Relaxed point defects in TlPO4 (Pnma)

Each is one defect in a periodic cell, named by the atoms that it adds and removes. Nearby atoms may have rearranged, and its site needn't be the most stable one. Unless it was free, the lattice is the bulk crystal's, which may come from another functional.

One O vacancy (O63P16Tl16, charge +2), loosely relaxed in r2SCAN+rVV10:
95
Lattice="9.1102 -7.1932 0 -9.1102 -7.1932 0 0 -7.1932 -9.64" pbc="T T T"
O -1.299 -19.764 -9.565
O -1.349 -12.55 -9.558
P -2.917 -12.574 -9.523
P 6.234 -12.588 -9.539
Tl -0.307 -17.735 -9.393
Tl -0.357 -7.409 -9.251
O 5.855 -11.267 -8.862
O -3.309 -11.249 -8.869
O -3.267 -13.884 -8.83
O 5.894 -13.895 -8.82
P -7.142 -12.587 -8.777
O -1.302 -15.96 -8.601
O -1.33 -9.245 -8.593
O 1.343 -18.469 -8.316
O -5.697 -12.601 -8.305
O 3.367 -16.166 -8.232
O -7.841 -13.802 -8.176
O 3.368 -8.962 -8.218
O 1.061 -13.86 -7.86
O 1.121 -11.264 -7.877
O 3.155 -12.601 -7.456
P 1.606 -12.57 -7.264
Tl 4.504 -10.772 -7.287
Tl -4.578 -14.389 -7.219
Tl 4.51 -14.403 -7.244
Tl -4.601 -10.779 -7.248
P -1.668 -16.045 -7.082
P -1.668 -9.161 -7.063
O -3.202 -16.181 -6.905
O -3.194 -8.999 -6.86
O -1.006 -17.356 -6.611
O -0.969 -7.844 -6.629
O -1.228 -14.769 -6.408
O -1.205 -10.425 -6.39
O -3.532 -12.581 -6.162
O 5.589 -12.59 -6.171
O 1.237 -12.563 -5.737
O -5.84 -10.351 -5.581
O 3.275 -7.691 -5.56
O 3.422 -14.927 -5.466
O 3.419 -10.316 -5.518
O -1.265 -5.423 -4.956
O 1.316 -16.149 -4.948
O 1.354 -9.098 -4.887
P -6.234 -9.043 -4.887
P 2.921 -9.02 -4.884
P 6.263 -12.595 -4.792
Tl 0.086 -14.306 -4.749
P -2.975 -12.591 -4.705
Tl -0.192 -7.385 -4.682
O -1.404 -12.6 -4.616
Tl 0.028 -10.869 -4.647
Tl 8.767 -10.58 -4.612
O -3.418 -13.911 -4.082
O 5.997 -11.274 -4.064
O -3.172 -6.695 -4.051
O -3.412 -11.289 -4.048
O -1.288 -15.956 -3.779
O -1.272 -9.126 -3.794
O 1.217 -4.208 -3.476
O -5.749 -9.075 -3.411
O 3.47 -9.017 -3.433
O 1.241 -6.779 -3.275
O 1.16 -13.884 -2.844
O 3.257 -12.547 -2.746
O 1.058 -11.326 -2.719
P 1.628 -5.427 -2.666
O 3.174 -5.401 -2.658
Tl -4.587 -7.226 -2.508
Tl 4.668 -10.781 -2.385
Tl 4.512 -7.209 -2.402
P 1.767 -12.601 -2.338
Tl -4.582 -10.804 -2.341
P -1.701 -9.001 -2.298
P 7.476 -8.911 -2.262
O -3.243 -8.965 -2.169
O 5.941 -8.981 -2.054
O -1.132 -7.686 -1.789
O -1.025 -3.056 -1.841
O -1.259 -10.29 -1.618
O 7.966 -7.653 -1.575
O -3.477 -12.608 -1.317
O -3.491 -5.401 -1.325
O 1.073 -5.366 -1.223
O 1.73 -12.682 -0.716
O 3.364 -10.236 -0.738
O -5.686 -7.734 -0.729
O 3.388 -7.623 -0.653
O 3.34 -3.151 -0.63
O 1.33 -8.912 -0.181
P -6.223 -8.994 -0.059
P 2.886 -8.949 -0.075
Tl 0.022 -7.109 -0.052
Tl 0.073 -3.63 -0.06
O 1.33 -1.782 -0.146

One Tl vacancy (O64P16Tl15, charge -3), relaxed in r2SCAN+rVV10:
95
Lattice="9.1102 -7.1932 0 -9.1102 -7.1932 0 0 -7.1932 -9.64" pbc="T T T"
Tl 0.002 -14.389 -9.639
P -2.868 -12.582 -9.57
P 6.211 -12.576 -9.577
Tl 0.008 -10.592 -9.62
O -1.395 -19.858 -9.455
O -1.325 -12.496 -9.467
O 5.547 -13.834 -8.999
O 5.724 -11.245 -8.969
O -3.243 -13.924 -8.938
O -3.461 -11.339 -8.933
O -1.118 -16.161 -8.605
O -1.415 -9.178 -8.632
O 3.354 -16.172 -8.236
O 3.386 -9.036 -8.211
O 1.22 -13.894 -7.969
O 1.125 -18.536 -7.874
O 1.166 -11.291 -7.939
O -5.918 -12.611 -7.51
O 1.087 -6.772 -7.49
Tl -4.569 -14.42 -7.346
P 1.598 -12.588 -7.269
O 3.166 -12.575 -7.293
Tl 4.54 -14.4 -7.207
P -7.47 -12.608 -7.192
Tl -4.642 -10.808 -7.221
Tl 4.588 -10.801 -7.248
P -1.735 -9.099 -7.158
P -1.583 -16.172 -7.133
O -3.148 -16.155 -7.031
O -3.301 -9.075 -6.928
O -1.177 -17.525 -6.546
O -1.237 -10.386 -6.482
O -1.314 -7.801 -6.489
O -1.061 -14.918 -6.441
O 5.738 -12.624 -6.254
O -3.422 -12.637 -6.239
O 1.048 -12.61 -5.834
O -7.702 -12.377 -5.657
O 3.339 -14.825 -5.49
O 3.557 -10.282 -5.461
O -5.836 -10.22 -5.527
O 3.454 -7.677 -5.546
Tl 0.238 -7.162 -5.179
O 1.465 -9.027 -5.056
O 1.298 -16.1 -4.868
P 3.014 -8.977 -4.886
P 6.265 -12.659 -4.794
P -3.01 -12.607 -4.753
Tl -0.001 -10.791 -4.817
P -6.261 -8.927 -4.849
O -1.294 -5.49 -4.767
Tl -0.003 -3.599 -4.813
O -1.462 -12.56 -4.575
Tl -0.226 -14.42 -4.472
O -3.551 -11.3 -4.179
O -3.345 -6.761 -4.161
O -3.46 -13.905 -4.098
O 5.843 -11.366 -4.114
O 7.698 -9.201 -3.989
O -1.051 -8.973 -3.812
O -5.726 -8.956 -3.392
O 3.435 -8.944 -3.402
O 1.323 -13.787 -3.156
O 1.249 -11.203 -3.164
O 1.072 -6.666 -3.207
O 1.198 -4.061 -3.1
O 3.31 -12.514 -2.711
O 3.158 -5.435 -2.598
P 1.742 -12.49 -2.485
P 7.478 -8.971 -2.452
P 1.593 -5.416 -2.508
Tl -4.59 -10.781 -2.396
Tl 4.642 -10.773 -2.425
P -1.591 -8.997 -2.372
Tl -4.527 -7.186 -2.429
O -3.159 -9.012 -2.338
Tl 4.588 -7.165 -2.283
O -1.085 -14.804 -2.157
O 5.929 -8.979 -2.12
O -1.099 -3.041 -1.779
O -1.15 -10.295 -1.71
O -1.209 -7.691 -1.675
O -3.372 -12.542 -1.432
O -3.342 -5.411 -1.408
O 1.418 -12.412 -1.013
O 1.117 -5.426 -1.041
O -5.724 -10.333 -0.675
O 3.462 -10.247 -0.71
O 3.245 -7.662 -0.708
O -5.55 -7.743 -0.646
O 1.329 -9.087 -0.168
O 1.398 -1.72 -0.172
P -6.207 -9.001 -0.064
P 2.873 -9.002 -0.072
Tl 0.001 -10.993 -0.023

One Tl vacancy (O64P16Tl15, charge -2, atomic moments summing to 0.9 μB), loosely relaxed in r2SCAN+rVV10:
95
Lattice="9.1102 -7.1932 0 -9.1102 -7.1932 0 0 -7.1932 -9.64" pbc="T T T"
Tl -0.02 -18.155 -9.634
P -2.872 -12.564 -9.573
P 6.198 -12.581 -9.574
Tl 0.019 -10.612 -9.636
O -1.322 -12.498 -9.491
O -1.4 -19.813 -9.437
O 5.601 -13.876 -9.002
O 5.671 -11.278 -8.954
O -3.254 -13.905 -8.941
O -3.442 -11.313 -8.927
O -1.167 -16.155 -8.633
O -1.398 -9.18 -8.616
O 3.373 -16.198 -8.239
O 3.393 -9.028 -8.212
O 1.162 -18.545 -7.895
O 1.158 -13.89 -7.929
O 1.08 -11.284 -7.874
O -5.888 -12.601 -7.47
O 1.129 -6.779 -7.518
O 3.137 -12.559 -7.354
Tl -4.572 -14.425 -7.35
Tl 4.493 -14.39 -7.255
P 1.576 -12.585 -7.256
P -7.44 -12.61 -7.208
Tl -4.578 -10.808 -7.178
Tl 4.587 -10.802 -7.211
P -1.591 -16.172 -7.149
P -1.734 -9.084 -7.144
O -3.148 -16.169 -7.002
O -3.29 -9.022 -6.917
O -1.126 -17.517 -6.586
O -1.059 -14.913 -6.472
O -1.274 -10.377 -6.451
O -1.251 -7.788 -6.517
O -3.361 -12.642 -6.26
O 5.712 -12.639 -6.236
O 1.086 -12.611 -5.793
O -7.726 -12.402 -5.675
O 3.333 -14.822 -5.512
O -5.854 -10.227 -5.543
O 3.49 -7.706 -5.535
O 3.541 -10.31 -5.427
O 1.453 -9.02 -5.104
Tl 0.224 -7.161 -5.114
O 1.299 -16.101 -4.864
P 3.001 -8.986 -4.881
P -6.253 -8.923 -4.86
P 6.254 -12.662 -4.783
P -2.994 -12.598 -4.761
Tl 0.005 -10.792 -4.821
O -1.298 -5.484 -4.771
Tl 0.001 -3.599 -4.819
Tl -0.223 -14.429 -4.518
O -1.447 -12.562 -4.532
O -3.542 -11.275 -4.223
O -3.485 -13.879 -4.109
O 5.848 -11.361 -4.103
O -3.334 -6.765 -4.135
O 7.72 -9.194 -3.975
O -1.082 -8.975 -3.847
O -5.702 -8.946 -3.41
O 3.377 -8.945 -3.385
O 1.288 -11.204 -3.192
O 1.07 -6.674 -3.168
O 1.264 -13.792 -3.127
O 1.144 -4.071 -3.066
O 3.299 -12.559 -2.712
O 3.159 -5.419 -2.63
P 1.743 -12.497 -2.497
Tl 4.589 -10.772 -2.456
P 1.601 -5.414 -2.492
Tl -4.586 -10.78 -2.433
P -1.57 -9.001 -2.384
P 7.451 -8.975 -2.44
Tl -4.484 -7.197 -2.385
O -3.13 -9.029 -2.283
Tl 4.586 -7.163 -2.285
O 5.901 -8.984 -2.161
O -1.118 -14.803 -2.143
O -1.068 -10.301 -1.767
O -1.14 -3.036 -1.752
O -1.152 -7.694 -1.713
O -3.379 -12.551 -1.433
O -3.357 -5.387 -1.406
O 1.393 -12.403 -1.027
O 1.167 -5.425 -1.01
O -5.669 -10.302 -0.691
O 3.437 -10.276 -0.718
O 3.256 -7.682 -0.706
O -5.603 -7.703 -0.646
O 1.404 -1.767 -0.193
O 1.326 -9.083 -0.139
P -6.193 -9 -0.069
P 2.877 -9.021 -0.069
Tl 0.003 -7.193 -0.001

One P vacancy (O64P15Tl16, charge -5), loosely relaxed in r2SCAN+rVV10:
95
Lattice="9.1102 -7.1932 0 -9.1102 -7.1932 0 0 -7.1932 -9.64" pbc="T T T"
Tl -0.099 -14.356 -9.635
Tl -0.102 -10.798 -9.623
P 6.222 -12.596 -9.54
O -1.335 -19.792 -9.428
Tl 0.087 -17.958 -9.407
Tl 0.142 -7.194 -9.378
P -3.001 -12.574 -9.322
O -1.405 -12.575 -9.33
O 5.758 -13.89 -8.879
O 5.765 -11.299 -8.874
O -3.366 -13.918 -8.744
O -5.814 -12.622 -8.681
O -3.405 -11.267 -8.711
O -1.264 -16.134 -8.616
O -1.238 -9.007 -8.618
O 3.304 -9.258 -8.25
O 3.286 -15.986 -8.228
O 1.198 -13.893 -7.98
O 1.214 -11.315 -8.007
O 1.194 -17.912 -7.691
O 1.302 -7.319 -7.687
Tl -5.382 -14.265 -7.516
O 3.211 -12.605 -7.372
Tl -5.566 -11.028 -7.436
P 1.654 -12.599 -7.312
O -3.304 -16.097 -7.057
P -1.765 -16.107 -7.148
Tl 4.656 -14.425 -7.127
Tl 4.667 -10.795 -7.111
P -1.715 -9.028 -7.137
O -3.245 -9.049 -7.011
O -1.191 -14.817 -6.561
O -1.125 -10.325 -6.575
O -1.341 -17.384 -6.414
O -1.262 -7.751 -6.421
O -3.889 -12.612 -6.119
O 5.684 -12.598 -6.082
O 1.122 -12.586 -5.859
O -7.187 -12.517 -5.689
Tl 0.594 -6.97 -5.582
Tl -8.62 -10.97 -5.536
O -5.539 -10.057 -5.519
O 3.562 -7.902 -5.517
O 3.449 -14.679 -5.367
O 3.453 -10.48 -5.369
O 1.42 -16.08 -5.049
O -1.51 -12.579 -5.012
O 1.431 -9.076 -5.014
P -3.077 -12.593 -4.852
O -1.203 -5.38 -4.864
Tl -0.117 -14.377 -4.774
Tl -0.103 -10.779 -4.771
P 2.969 -9.132 -4.839
P -6.155 -8.834 -4.846
P 6.392 -12.585 -4.686
O -3.308 -11.293 -4.052
O -3.292 -13.873 -4.02
O 5.943 -11.3 -3.966
O -3.145 -6.678 -3.958
O -1.197 -15.992 -3.72
O -1.215 -9.186 -3.729
O -5.742 -8.91 -3.354
O 3.397 -9.061 -3.349
O 1.018 -6.694 -3.316
O 1.034 -4.068 -3.284
O 1.207 -13.88 -3.158
O 1.207 -11.307 -3.155
P 1.462 -5.39 -2.678
O 3.063 -5.403 -2.717
P 1.662 -12.594 -2.469
O 3.227 -12.592 -2.54
Tl -4.653 -10.831 -2.53
Tl 4.477 -7.147 -2.484
Tl 4.716 -10.794 -2.275
P -1.619 -9.103 -2.263
Tl -4.398 -7.175 -2.284
P 7.512 -8.874 -2.249
O -3.188 -9.116 -2.12
O 5.942 -8.856 -2.099
O -1.232 -7.737 -1.699
O -1.226 -3.06 -1.699
O -1.074 -10.327 -1.524
O 8.073 -7.665 -1.507
O -3.396 -12.589 -1.356
O -3.448 -5.386 -1.214
O 1.001 -5.403 -1.181
O 1.162 -12.593 -1.019
O 3.463 -10.102 -0.668
O -5.611 -7.912 -0.658
O 3.442 -7.496 -0.678
O 3.431 -3.323 -0.72
O 1.398 -1.959 -0.355
O 1.387 -8.831 -0.341
P -6.189 -9.219 -0.108
P 2.912 -8.796 -0.088

One P vacancy (O64P15Tl16, charge -4, atomic moments summing to 0.9 μB), loosely relaxed in r2SCAN+rVV10:
95
Lattice="9.1102 -7.1932 0 -9.1102 -7.1932 0 0 -7.1932 -9.64" pbc="T T T"
P 6.223 -12.614 -9.518
Tl -0.192 -10.813 -9.536
Tl 0.154 -7.239 -9.46
O -1.337 -19.851 -9.354
O -1.363 -12.657 -9.381
P -2.946 -12.569 -9.437
Tl 0.052 -18.023 -9.269
O -3.42 -13.966 -9.053
O 5.693 -13.92 -8.925
O 5.784 -11.324 -8.83
O -3.305 -11.338 -8.669
O -1.203 -16.094 -8.562
O -1.278 -9.01 -8.624
O -5.825 -12.558 -8.526
O 3.248 -9.319 -8.263
O 3.345 -16.072 -8.222
O 1.218 -11.375 -8.047
O 1.163 -13.95 -7.922
O 1.323 -7.32 -7.753
Tl -5.265 -14.35 -7.663
O 1.136 -17.92 -7.496
O 3.211 -12.633 -7.395
P 1.658 -12.635 -7.314
Tl -5.33 -11.024 -7.291
O -3.399 -16.022 -7.208
P -1.849 -16.042 -7.158
Tl 4.681 -14.458 -7.13
Tl 4.635 -10.814 -7.112
P -1.714 -9.041 -7.126
O -3.245 -9.116 -6.971
O -1.053 -10.299 -6.566
O -1.356 -14.768 -6.481
O -1.524 -17.342 -6.401
O -1.305 -7.73 -6.449
O -3.801 -12.596 -6.114
O 5.662 -12.636 -6.094
O 1.155 -12.574 -5.851
O -7.511 -12.192 -5.905
Tl 0.585 -6.905 -5.729
O 3.45 -7.756 -5.572
O 3.435 -14.664 -5.412
O -5.504 -10.052 -5.391
O 3.512 -10.351 -5.345
Tl 0.155 -17.947 -5.171
O 1.43 -16.032 -5.044
O 1.408 -9.028 -5.042
O -1.46 -12.545 -4.935
P 2.948 -9.004 -4.86
Tl -0.084 -14.325 -4.82
P -3.03 -12.606 -4.814
P -6.148 -8.787 -4.814
O -1.24 -5.395 -4.847
P 6.344 -12.616 -4.686
Tl -0.059 -10.746 -4.722
O -3.277 -13.908 -4.036
O -3.291 -11.321 -4.004
O 5.94 -11.289 -4.018
O -3.22 -6.676 -3.938
O -1.045 -16.113 -3.763
O -1.259 -9.249 -3.679
O 1.038 -6.61 -3.512
O 3.371 -8.918 -3.368
O -5.756 -8.802 -3.317
O 1.184 -4.02 -3.234
O 1.139 -13.849 -3.118
O 1.285 -11.276 -3.117
O 3.126 -5.462 -2.766
Tl -4.759 -10.758 -2.651
P 1.536 -5.416 -2.717
O 3.229 -12.648 -2.49
Tl 4.559 -10.762 -2.497
P 1.663 -12.592 -2.429
P 7.562 -8.962 -2.305
Tl 4.636 -7.124 -2.335
P -1.627 -9.148 -2.205
O 5.994 -8.934 -2.241
Tl -4.273 -7.143 -2.072
O -3.2 -9.135 -2.042
O -1.229 -7.76 -1.683
O -1.157 -3.124 -1.726
O 8.05 -7.719 -1.563
O -1.055 -10.34 -1.443
O -3.344 -12.567 -1.347
O -3.368 -5.23 -1.316
O 1.047 -5.51 -1.248
O 1.159 -12.582 -0.975
O 3.447 -3.329 -0.761
O 3.6 -10.126 -0.691
O 3.359 -7.543 -0.684
O -5.724 -7.914 -0.638
O 1.347 -2.044 -0.368
O 1.422 -9.001 -0.272
P -6.24 -9.268 -0.124
P 2.959 -8.887 -0.078
Tl 0.036 -7.217 -0.07

One interstitial O atom (O65P16Tl16, charge -2), loosely relaxed in r2SCAN+rVV10:
97
Lattice="9.1102 -7.1932 0 -9.1102 -7.1932 0 0 -7.1932 -9.64" pbc="T T T"
P 6.171 -12.655 -9.569
Tl -0.03 -7.193 -9.593
O -1.375 -19.744 -9.505
P -2.945 -12.573 -9.519
O -1.38 -12.629 -9.482
Tl -0.07 -10.764 -9.533
O 5.869 -14.015 -8.924
O 5.584 -11.446 -8.869
O -3.26 -11.191 -8.915
O -3.521 -13.754 -8.78
O -0.655 -16.179 -8.54
O -1.058 -8.98 -8.475
O 3.349 -16.108 -8.301
O 3.302 -8.948 -8.181
O 1.175 -13.981 -8.035
O 1.196 -18.476 -7.925
O 1.019 -11.396 -7.762
O 1.058 -6.681 -7.832
O -3.039 -16.184 -7.739
O 3.19 -12.61 -7.566
O -5.914 -12.67 -7.421
P -1.577 -16.184 -7.298
Tl 4.59 -14.39 -7.279
P 1.658 -12.724 -7.33
P -7.459 -12.585 -7.271
Tl -4.597 -10.817 -7.323
Tl 4.52 -10.761 -7.1
O -3.194 -9.037 -7.048
P -1.637 -8.972 -7.026
Tl -4.427 -14.438 -6.897
O -1.328 -17.477 -6.493
O -1.339 -14.901 -6.48
O -1.289 -7.637 -6.39
O -1.174 -10.232 -6.316
O 5.68 -12.615 -6.194
O -3.372 -12.522 -6.172
O 1.324 -12.893 -5.831
O 1.236 -5.314 -5.775
O 4.515 -9.112 -5.709
O -5.684 -10.314 -5.558
O 3.53 -14.913 -5.495
O 2.819 -10.59 -5.344
O 1.472 -8.753 -5.339
O 1.405 -16.153 -5.119
Tl 0.527 -10.795 -5.106
Tl 0.013 -17.939 -4.904
P -6.155 -9.01 -4.913
P 3.049 -9.011 -4.935
O 3.299 -7.354 -4.936
Tl -0.094 -14.408 -4.794
O -1.203 -12.45 -4.778
Tl 0.114 -7.158 -4.791
P 6.225 -12.604 -4.745
P -2.753 -12.492 -4.742
O -1.33 -5.392 -4.69
O -3.08 -13.825 -4.061
O 5.767 -11.289 -4.12
O -3.276 -11.242 -4.053
O -3.315 -6.689 -4.042
O -1.061 -16.207 -3.728
O -0.861 -8.958 -3.657
O 3.27 -9.197 -3.376
O -5.775 -9.052 -3.418
O 1.021 -4.006 -3.056
O 1.093 -13.971 -3.043
O 0.957 -11.378 -3.038
O 1.018 -6.595 -2.875
Tl 4.345 -7.219 -2.834
O 3.124 -12.61 -2.692
O 3.131 -5.279 -2.651
P 1.579 -12.644 -2.474
O -3.189 -8.975 -2.507
Tl 4.559 -10.82 -2.444
O 5.879 -8.95 -2.387
Tl -4.618 -7.218 -2.443
P 1.596 -5.253 -2.411
Tl -4.432 -10.829 -2.301
P -1.629 -8.971 -2.339
P 7.423 -8.979 -2.305
O -1.391 -7.668 -1.552
O 7.868 -7.686 -1.626
O -1.315 -3.079 -1.582
O -1.358 -10.257 -1.548
O -3.45 -12.67 -1.389
O -3.478 -5.406 -1.338
O 1.242 -12.637 -0.951
O 1.273 -5.203 -0.889
O 3.58 -7.708 -0.83
O -5.665 -10.249 -0.664
O -5.724 -7.663 -0.683
O 3.539 -10.329 -0.639
O 1.49 -8.986 -0.468
P 3.024 -8.963 -0.179
Tl 0.127 -7.164 -0.196
O 1.362 -1.805 -0.211
Tl 0.113 -10.799 -0.096
P -6.188 -8.965 -0.026

One interstitial O atom (O65P16Tl16, charge -1, atomic moments summing to 0.9 μB), loosely relaxed in r2SCAN+rVV10:
97
Lattice="9.1102 -7.1932 0 -9.1102 -7.1932 0 0 -7.1932 -9.64" pbc="T T T"
Tl 9.062 -14.387 -9.593
P -2.904 -12.567 -9.563
Tl 0.004 -10.772 -9.598
O -1.373 -19.748 -9.483
O -1.342 -12.592 -9.506
P 6.17 -12.621 -9.542
O 5.835 -13.986 -8.93
O -3.405 -13.831 -8.895
O -3.306 -11.236 -8.923
O 5.612 -11.404 -8.843
O -0.76 -16.203 -8.564
O -1.115 -9.002 -8.567
O 3.33 -16.178 -8.243
O 3.32 -8.961 -8.151
O 1.163 -13.956 -7.963
O 1.178 -18.504 -7.915
O -7.993 -13.917 -7.876
O 1.063 -11.352 -7.816
O -3.076 -16.239 -7.617
O 3.19 -12.601 -7.507
O -5.907 -12.66 -7.441
P -1.582 -16.211 -7.259
Tl 4.559 -14.387 -7.282
P 1.656 -12.67 -7.313
P -7.46 -12.617 -7.283
Tl -4.576 -10.815 -7.268
Tl -4.45 -14.419 -7.1
O -3.204 -9.016 -7.072
P -1.647 -8.988 -7.106
Tl 4.56 -10.734 -7.048
O -1.282 -17.498 -6.484
O -1.311 -14.909 -6.501
O -1.231 -7.664 -6.481
O -1.198 -10.271 -6.422
O -3.392 -12.559 -6.191
O 5.696 -12.613 -6.207
O 1.266 -12.76 -5.81
O 1.215 -5.387 -5.794
O 3.49 -14.897 -5.503
O 3.019 -10.494 -5.473
O -5.685 -10.31 -5.515
O 4.577 -8.805 -5.542
O 3.112 -7.342 -5.17
O 1.395 -16.163 -5.1
O 1.421 -8.885 -5.099
Tl 0.346 -10.802 -5.034
Tl 0.046 -17.973 -4.889
P -6.164 -8.996 -4.9
P 3.057 -8.973 -4.921
Tl -0.075 -14.405 -4.812
Tl 0.004 -7.205 -4.773
P 6.208 -12.597 -4.748
P -2.832 -12.514 -4.74
O -1.279 -12.498 -4.724
O -1.345 -5.384 -4.669
O 5.728 -11.276 -4.151
O -3.22 -13.827 -4.054
O -3.335 -11.234 -4.091
O -3.339 -6.688 -4.06
O -1.085 -16.204 -3.778
O -1.035 -8.985 -3.741
O 3.322 -9.078 -3.369
O -5.778 -9.01 -3.402
O 1.122 -13.936 -3.086
O 1.041 -11.332 -3.062
O 1.091 -4.047 -3.068
O 1.068 -6.648 -2.972
O 3.154 -12.599 -2.664
O 3.165 -5.352 -2.668
Tl 4.486 -7.212 -2.573
P 1.603 -12.623 -2.484
Tl 4.572 -10.808 -2.434
Tl -4.594 -7.201 -2.41
P 1.623 -5.331 -2.445
Tl -4.506 -10.806 -2.347
O -3.207 -8.976 -2.339
P -1.64 -8.982 -2.334
O 5.92 -8.978 -2.32
P 7.472 -8.987 -2.329
O 7.922 -7.679 -1.684
O -1.278 -10.272 -1.612
O -1.28 -7.667 -1.633
O -1.22 -3.087 -1.643
O -3.444 -12.617 -1.369
O -3.414 -5.381 -1.39
O 1.22 -12.622 -0.976
O 1.277 -5.3 -0.93
O 3.514 -10.323 -0.657
O 3.544 -7.702 -0.711
O -5.676 -10.259 -0.641
O -5.684 -7.663 -0.633
O 1.463 -8.995 -0.393
O 1.375 -1.784 -0.185
Tl 0.098 -10.808 -0.073
P 2.993 -8.995 -0.116
Tl 0.092 -7.18 -0.109
P -6.178 -8.967 -0.008

One interstitial Tl atom (O64P16Tl17, charge +3), loosely relaxed in r2SCAN+rVV10:
97
Lattice="9.1102 -7.1932 0 -9.1102 -7.1932 0 0 -7.1932 -9.64" pbc="T T T"
P 2.88 -16.154 -9.61
Tl 0.031 -14.375 -9.636
P -2.877 -12.67 -9.566
P 6.209 -12.615 -9.576
Tl 0.033 -10.796 -9.6
Tl -0.002 -7.211 -9.578
O -1.354 -19.816 -9.504
O 1.323 -16.177 -9.497
O -1.346 -12.589 -9.39
O -3.521 -11.376 -9.055
O -3.293 -13.984 -8.912
O 5.697 -13.903 -8.942
O 5.809 -11.28 -8.943
O -1.189 -16.203 -8.587
O -1.125 -9.024 -8.583
O 3.212 -8.974 -8.264
O 3.542 -16.2 -8.218
O -7.889 -13.944 -7.899
O 1.241 -11.22 -7.896
O 0.865 -18.542 -7.783
O 0.931 -13.822 -7.758
O -5.99 -12.434 -7.569
Tl 4.299 -10.826 -7.57
Tl -4.804 -14.314 -7.506
O 3.152 -12.701 -7.519
P -7.517 -12.597 -7.289
P 1.616 -12.557 -7.264
P -1.674 -16.162 -7.159
Tl -4.442 -10.809 -7.171
Tl 4.66 -14.384 -7.144
P -1.559 -9.018 -7.096
O -3.281 -16.145 -7.027
O -3.119 -9.02 -6.959
O -1.085 -10.324 -6.47
O -1.098 -7.695 -6.491
O -1.289 -14.893 -6.401
O -1.376 -17.436 -6.348
O -3.419 -12.699 -6.272
O 5.638 -12.472 -6.211
O 1.288 -5.471 -5.766
O 1.315 -12.476 -5.742
O 3.677 -10.102 -5.61
O 3.362 -7.561 -5.642
O 3.431 -14.893 -5.46
O -5.713 -10.323 -5.506
O 1.37 -16.19 -5.047
Tl 0.185 -14.308 -4.955
Tl -8.943 -10.87 -4.99
O 1.429 -9.03 -5.028
P 2.947 -8.878 -4.984
P -6.175 -9.02 -4.881
P -2.916 -12.725 -4.815
P 6.196 -12.533 -4.781
Tl 5.825 -9.131 -4.763
O -1.369 -12.691 -4.69
Tl -0.03 -10.807 -4.7
Tl -0.026 -7.204 -4.739
O -1.367 -5.327 -4.715
O -3.39 -14.074 -4.155
O -3.427 -11.486 -4.11
O -3.347 -6.635 -4.121
O 5.708 -11.247 -4.012
O -1.115 -9.001 -3.76
O 7.832 -9.035 -3.767
O 3.581 -8.869 -3.559
O -5.788 -9.042 -3.38
O 1.151 -13.879 -3.087
O 1.03 -4.109 -3.074
O 1.12 -11.267 -2.989
O 1.126 -6.726 -3.036
O 3.202 -12.567 -2.588
O 3.137 -5.357 -2.631
Tl -4.624 -7.234 -2.532
P 1.583 -5.384 -2.455
P 1.642 -12.592 -2.429
Tl -4.544 -10.802 -2.431
O -3.215 -9 -2.317
P -1.656 -8.999 -2.302
Tl 4.475 -7.12 -2.279
O 5.867 -9.008 -2.221
P 7.459 -9.015 -2.235
Tl 4.684 -10.942 -2.012
O -1.251 -10.318 -1.651
O -1.216 -7.704 -1.639
O 7.92 -7.708 -1.645
O -1.249 -3.132 -1.6
O -3.415 -12.611 -1.408
O -3.29 -5.545 -1.431
O 1.187 -5.38 -0.954
O 1.234 -12.634 -0.933
O 3.173 -10.244 -0.75
O -5.659 -10.311 -0.66
O -5.647 -7.687 -0.7
O 3.224 -7.638 -0.648
O 1.355 -1.796 -0.386
P -6.225 -8.986 -0.159
Tl 0.043 -10.826 -0.054
